Relaxed structures: I4/mmm RbAgO(110) on I41/a CaWO4(001)

2 cells of RbAgO(110) on 3 of CaWO4(001), with [1-1-1] along [110]; the film is strained by +4.9% and −3.7% in the plane and −0.2% along its normal. The learned potential PET-MAD placed the film on the substrate, for up to three pairs of terminations. DFT then relaxed up to 6 Å on each side of the interface, with the rest of the substrate held and the rest of the film rigid, and the same atoms of each slab alone.

The interface (24 Ag, 21 Ca, 108 O, 24 Rb and 21 W atoms), relaxed in r2SCAN+rVV10:
198
Lattice="5.2217 5.2217 0 -10.4434 5.2217 0 0 0 53.76" pbc="T T F"
O -0.893 1.166 6.823
O -4.334 4.069 6.822
O 0.888 4.069 6.822
O -6.114 6.388 6.823
O -0.893 6.388 6.823
O -4.334 9.291 6.822
W -0.005 0.004 7.807
Ca -2.615 2.612 7.831
Ca 2.607 2.612 7.831
W -5.226 5.226 7.807
W -0.005 5.226 7.807
Ca -2.615 7.833 7.831
O -6.515 4.314 8.707
O -1.293 4.314 8.707
O 3.929 4.314 8.707
O -9.156 6.133 8.709
O -3.934 6.133 8.709
O 1.287 6.133 8.709
O -1.254 1.751 9.621
O -3.97 3.473 9.623
O 1.252 3.473 9.623
O -6.475 6.973 9.621
O -1.254 6.973 9.621
O -3.97 8.695 9.623
W -5.223 2.611 10.57
W -0.001 2.611 10.57
Ca -7.834 5.222 10.562
Ca -2.612 5.222 10.562
Ca 2.609 5.222 10.562
W -5.223 7.832 10.57
O 0.816 1.363 11.549
O -6.039 3.86 11.549
O -0.817 3.86 11.549
O -4.405 6.584 11.549
O 0.816 6.584 11.549
O -6.039 9.082 11.549
O -1.793 1.351 12.434
O -3.429 3.87 12.434
O 1.793 3.87 12.434
O -7.014 6.573 12.434
O -1.793 6.573 12.434
O -3.429 9.092 12.434
Ca 0 0 13.412
W -2.611 2.611 13.412
W 2.611 2.611 13.412
Ca -5.222 5.222 13.412
Ca 0 5.222 13.412
W -2.611 7.832 13.412
O 1.351 1.793 14.39
O -6.573 3.429 14.39
O -1.351 3.429 14.39
O -3.87 7.014 14.39
O 1.351 7.014 14.39
O -6.573 8.651 14.39
O -1.351 0.818 15.249
O -3.87 4.404 15.249
O 1.351 4.404 15.249
O -6.573 6.04 15.249
O -1.351 6.04 15.249
O -3.87 9.625 15.249
Ca -5.222 2.611 16.227
Ca 0 2.611 16.227
W -7.832 5.222 16.227
W -2.611 5.222 16.227
W 2.611 5.222 16.227
Ca -5.222 7.832 16.227
O -7.014 3.962 17.205
O -1.793 3.962 17.205
O 3.429 3.962 17.205
O -8.651 6.481 17.205
O -3.429 6.481 17.205
O 1.793 6.481 17.205
O -0.818 1.26 18.063
O -4.403 3.962 18.063
O 0.818 3.962 18.063
O -6.04 6.481 18.063
O -0.818 6.481 18.063
O -4.403 9.184 18.063
W 0 0 19.041
Ca -2.611 2.611 19.041
Ca 2.611 2.611 19.041
W -5.222 5.222 19.041
W 0 5.222 19.041
Ca -2.611 7.832 19.041
O -6.481 4.404 20.019
O -1.26 4.404 20.019
O 3.962 4.403 20.019
O -9.184 6.04 20.019
O -3.962 6.04 20.019
O 1.26 6.04 20.019
O -1.231 1.783 20.9
O -3.995 3.441 20.878
O 1.257 3.452 20.883
O -6.436 6.981 20.877
O -1.228 7.005 20.877
O -4.018 8.666 20.916
Ca -2.601 5.219 21.844
W -5.223 2.614 21.874
W 0.022 2.618 21.87
Ca -7.865 5.217 21.889
Ca 2.649 5.247 21.87
W -5.236 7.811 21.904
O -6.12 3.836 22.838
O -0.858 3.844 22.848
O 0.907 6.618 22.837
O 0.908 1.43 22.855
O -4.275 6.616 22.855
O -6.172 9.008 22.862
O -3.523 3.926 23.649
O -6.829 6.535 23.622
O -1.691 6.5 23.649
O 1.768 4.013 23.715
O -3.572 9.167 23.742
O -1.666 1.313 23.769
W -2.589 2.656 24.549
W -2.69 7.771 24.499
W -7.652 7.933 24.469
Ca 0.044 5.237 24.602
Ca -5.26 5.16 24.671
Ca 0.058 0.199 25.128
O 1.672 1.861 25.527
O -3.844 6.941 25.544
O -1.438 3.547 25.555
O 1.454 7.078 25.594
O -1.538 8.57 25.576
O -6.505 8.662 25.592
O 0.026 0.441 27.482
Ag 3.231 5.264 27.752
Rb -3.336 8.641 27.899
O 1.284 4.714 28.033
Rb -7.772 7.227 28.038
Rb 0.03 7.301 27.953
O -6.217 4.882 28.088
Ag -4.245 5.385 28.082
Rb -1.075 3.418 28.198
O -2.29 5.955 28.17
Ag 0.089 0.581 29.617
Ag 1.507 4.71 30.059
Ag -6.196 4.759 30.122
Ag -2.356 6.038 30.186
O 0.248 0.843 31.671
Ag 3.57 5.36 31.932
O 1.659 4.648 32.111
Rb -0.958 3.573 32.246
O -6.218 4.635 32.163
Ag -4.306 5.364 32.209
O -2.395 6.094 32.221
Rb -7.654 7.156 32.247
Rb 0.178 7.156 32.247
Rb -3.569 8.794 32.246
Rb 0.348 0.962 34.874
Rb -6.348 4.545 34.875
Rb 1.485 4.545 34.875
Rb -2.263 6.184 34.874
Ag -3.001 2.753 35.027
O -1.1 3.51 35.031
O -7.511 7.217 35.032
O 0.321 7.217 35.032
Ag -5.612 7.975 35.027
O -3.711 8.731 35.031
Ag -1.094 3.523 37.077
Ag -7.52 7.205 37.078
Ag 0.313 7.205 37.078
Ag -3.705 8.745 37.077
Ag -3.001 2.753 39.13
O -1.101 3.509 39.123
O -7.511 7.217 39.125
O 0.322 7.217 39.125
Ag -5.612 7.975 39.13
O -3.711 8.731 39.123
Rb 0.347 0.962 39.281
Rb -6.349 4.545 39.281
Rb 1.484 4.545 39.281
Rb -2.263 6.184 39.281
Rb -0.958 3.573 41.908
Rb -7.653 7.156 41.91
Rb 0.179 7.156 41.91
Rb -3.569 8.795 41.908
O 0.205 0.899 42.065
O -6.206 4.606 42.066
O 1.627 4.606 42.066
Ag -4.306 5.364 42.061
Ag 3.526 5.364 42.061
O -2.406 6.12 42.065
Ag 0.237 0.873 44.11
Ag -6.235 4.628 44.113
Ag 1.598 4.628 44.113
Ag -2.374 6.095 44.11
O 0.24 0.811 46.154
O -6.242 4.676 46.159
O 1.59 4.676 46.159
Ag -4.307 5.354 46.182
Ag 3.526 5.354 46.182
O -2.371 6.033 46.154
Rb -0.856 3.556 46.464
Rb -7.762 7.16 46.466
Rb 0.071 7.16 46.466
Rb -3.467 8.777 46.464

The strained slab of I4/mmm RbAgO(110) alone (24 Ag, 24 O and 24 Rb atoms), relaxed in r2SCAN+rVV10:
72
Lattice="5.2217 5.2217 0 -10.4434 5.2217 0 0 0 32" pbc="T T F"
Rb -0.863 3.606 6.68
Rb -7.766 7.213 6.67
Rb 0.067 7.213 6.673
Rb -3.473 8.828 6.682
O 0.225 0.874 6.916
O -6.245 4.732 6.918
O 1.588 4.73 6.917
Ag -4.317 5.415 6.908
Ag 3.518 5.411 6.907
O -2.387 6.096 6.917
Ag 0.218 0.897 8.964
Ag -6.225 4.685 8.966
Ag 1.607 4.684 8.965
Ag -2.393 6.118 8.965
O 0.216 0.908 11.011
O -6.21 4.651 11.012
O 1.622 4.651 11.011
Ag -4.303 5.39 11.024
Ag 3.53 5.39 11.023
O -2.395 6.13 11.011
Rb -0.954 3.6 11.163
Rb -7.65 7.183 11.164
Rb 0.183 7.183 11.164
Rb -3.564 8.822 11.163
Rb 0.352 0.989 13.791
Rb -6.343 4.572 13.792
Rb 1.489 4.572 13.792
Rb -2.259 6.211 13.791
Ag -2.996 2.78 13.944
O -1.096 3.537 13.948
O -7.507 7.244 13.948
O 0.326 7.244 13.948
Ag -5.607 8.002 13.944
O -3.707 8.758 13.948
Ag -1.09 3.551 15.994
Ag -7.515 7.233 15.995
Ag 0.317 7.233 15.995
Ag -3.701 8.772 15.994
Ag -2.997 2.78 18.047
O -1.096 3.536 18.04
O -7.506 7.244 18.042
O 0.326 7.244 18.042
Ag -5.607 8.002 18.047
O -3.707 8.758 18.04
Rb 0.352 0.989 18.198
Rb -6.344 4.572 18.198
Rb 1.488 4.572 18.198
Rb -2.259 6.211 18.198
Rb -0.953 3.6 20.825
Rb -7.649 7.183 20.827
Rb 0.184 7.183 20.827
Rb -3.564 8.822 20.825
O 0.21 0.926 20.982
O -6.201 4.633 20.983
O 1.631 4.633 20.983
Ag -4.302 5.391 20.978
Ag 3.531 5.391 20.978
O -2.401 6.148 20.982
Ag 0.241 0.901 23.027
Ag -6.23 4.655 23.03
Ag 1.602 4.655 23.03
Ag -2.37 6.122 23.027
O 0.244 0.839 25.071
O -6.238 4.704 25.076
O 1.595 4.704 25.076
Ag -4.303 5.381 25.099
Ag 3.53 5.381 25.099
O -2.367 6.06 25.071
Rb -0.852 3.583 25.381
Rb -7.758 7.188 25.383
Rb 0.075 7.188 25.383
Rb -3.463 8.805 25.381
